Relaxed structures: C2As2Te

In C2As2Te, one Te atom in 7 was replaced by S, Se or I. All runs used one cell of 35 atoms, in which the atoms and the lattice relaxed.

C2As2Te (P-3m1), relaxed in r2SCAN+D3(BJ) (VASP):
{"group": "P-3m1", "cell": {"a": 3.15, "c": 9.506}, "sites": [["As", "2d", "1/3", "2/3", 0.8403], ["C", "2c", 0, 0, 0.2485], ["Te", "1b", 0, 0, 0.5]]}

S substituting for Te in C2As2Te (P-3m1), 1 in 7, relaxed in r2SCAN+D3(BJ) (VASP):
{"group": "P3", "cell": {"a": 8.295, "c": 9.484}, "sites": [["As", "1b", "1/3", "2/3", 0.1583], ["As", "1c", "2/3", "1/3", 0.8365], ["As", "3d", 0.0479, 0.8108, 0.1585], ["As", "3d", 0.0956, 0.6203, 0.838], ["As", "3d", 0.2414, 0.0486, 0.8458], ["As", "3d", 0.4767, 0.0954, 0.1581], ["C", "1a", 0, 0, 0.2388], ["C", "1a", 0, 0, 0.7526], ["C", "3d", 0.1407, 0.4269, 0.7507], ["C", "3d", 0.1416, 0.4279, 0.2466], ["C", "3d", 0.426, 0.2837, 0.75], ["C", "3d", 0.4279, 0.2849, 0.2467], ["S", "1a", 0, 0, 0.5698], ["Te", "3d", 0.1318, 0.4186, 0.4976], ["Te", "3d", 0.4152, 0.2811, 0.4971]]}

S substituting for Te in C2As2Te (P-3m1), 1 in 7, relaxed in PBE+D3(BJ) (VASP):
{"group": "P3", "cell": {"a": 8.332, "c": 9.217}, "sites": [["As", "1b", "1/3", "2/3", 0.147], ["As", "1c", "2/3", "1/3", 0.8473], ["As", "3d", 0.0475, 0.8116, 0.1501], ["As", "3d", 0.0955, 0.6203, 0.8485], ["As", "3d", 0.241, 0.0483, 0.8554], ["As", "3d", 0.4767, 0.0952, 0.1469], ["C", "1a", 0, 0, 0.2364], ["C", "1a", 0, 0, 0.7572], ["C", "3d", 0.141, 0.4274, 0.7572], ["C", "3d", 0.142, 0.4284, 0.2394], ["C", "3d", 0.4264, 0.2837, 0.7567], ["C", "3d", 0.4284, 0.2849, 0.2394], ["S", "1a", 0, 0, 0.5687], ["Te", "3d", 0.1348, 0.4198, 0.498], ["Te", "3d", 0.4166, 0.2797, 0.4975]]}

Se substituting for Te in C2As2Te (P-3m1), 1 in 7, relaxed in r2SCAN+D3(BJ) (VASP):
{"group": "P3", "cell": {"a": 8.308, "c": 9.484}, "sites": [["As", "1a", 0, 0, 0.1574], ["As", "1b", "1/3", "2/3", 0.8374], ["As", "3d", 0.047, 0.8088, 0.8379], ["As", "3d", 0.1432, 0.4285, 0.1571], ["As", "3d", 0.4303, 0.2858, 0.159], ["As", "3d", 0.4753, 0.0941, 0.8407], ["C", "1c", "2/3", "1/3", 0.244], ["C", "1c", "2/3", "1/3", 0.7476], ["C", "3d", 0.094, 0.6177, 0.749], ["C", "3d", 0.095, 0.6182, 0.2459], ["C", "3d", 0.2382, 0.0471, 0.2461], ["C", "3d", 0.2387, 0.0473, 0.7496], ["Se", "1c", "2/3", "1/3", 0.5395], ["Te", "3d", 0.0878, 0.6135, 0.4966], ["Te", "3d", 0.2432, 0.0476, 0.4971]]}

Se substituting for Te in C2As2Te (P-3m1), 1 in 7, relaxed in PBE+D3(BJ) (VASP):
{"group": "P3", "cell": {"a": 8.343, "c": 9.224}, "sites": [["As", "1a", 0, 0, 0.1467], ["As", "1b", "1/3", "2/3", 0.8479], ["As", "3d", 0.0469, 0.8087, 0.8483], ["As", "3d", 0.1431, 0.4283, 0.1466], ["As", "3d", 0.4312, 0.2862, 0.15], ["As", "3d", 0.4754, 0.0945, 0.8502], ["C", "1c", "2/3", "1/3", 0.2417], ["C", "1c", "2/3", "1/3", 0.753], ["C", "3d", 0.0942, 0.6178, 0.7559], ["C", "3d", 0.0954, 0.6183, 0.2389], ["C", "3d", 0.238, 0.0472, 0.2391], ["C", "3d", 0.2384, 0.0473, 0.7562], ["Se", "1c", "2/3", "1/3", 0.536], ["Te", "3d", 0.0886, 0.6127, 0.4967], ["Te", "3d", 0.2426, 0.0494, 0.4973]]}

I substituting for Te in C2As2Te (P-3m1), 1 in 7, relaxed in r2SCAN+D3(BJ) (VASP):
{"group": "P-3", "cell": {"a": 8.362, "c": 9.492}, "sites": [["As", "2d", "1/3", "2/3", 0.1595], ["As", "6g", 0.0484, 0.8093, 0.1596], ["As", "6g", 0.0956, 0.6197, 0.841], ["C", "2c", 0, 0, 0.2458], ["C", "6g", 0.1422, 0.429, 0.2484], ["C", "6g", 0.1428, 0.4292, 0.7521], ["I", "1b", 0, 0, 0.5], ["Te", "6g", 0.1371, 0.4306, 0.5007]]}

I substituting for Te in C2As2Te (P-3m1), 1 in 7, relaxed in PBE+D3(BJ) (VASP):
{"group": "P-3", "cell": {"a": 8.403, "c": 9.174}, "sites": [["As", "2d", "1/3", "2/3", 0.1461], ["As", "6g", 0.0481, 0.8092, 0.1472], ["As", "6g", 0.0956, 0.6196, 0.8538], ["C", "2c", 0, 0, 0.2375], ["C", "6g", 0.1423, 0.4291, 0.2388], ["C", "6g", 0.1429, 0.4294, 0.761], ["I", "1b", 0, 0, 0.5], ["Te", "6g", 0.1389, 0.4309, 0.5007]]}
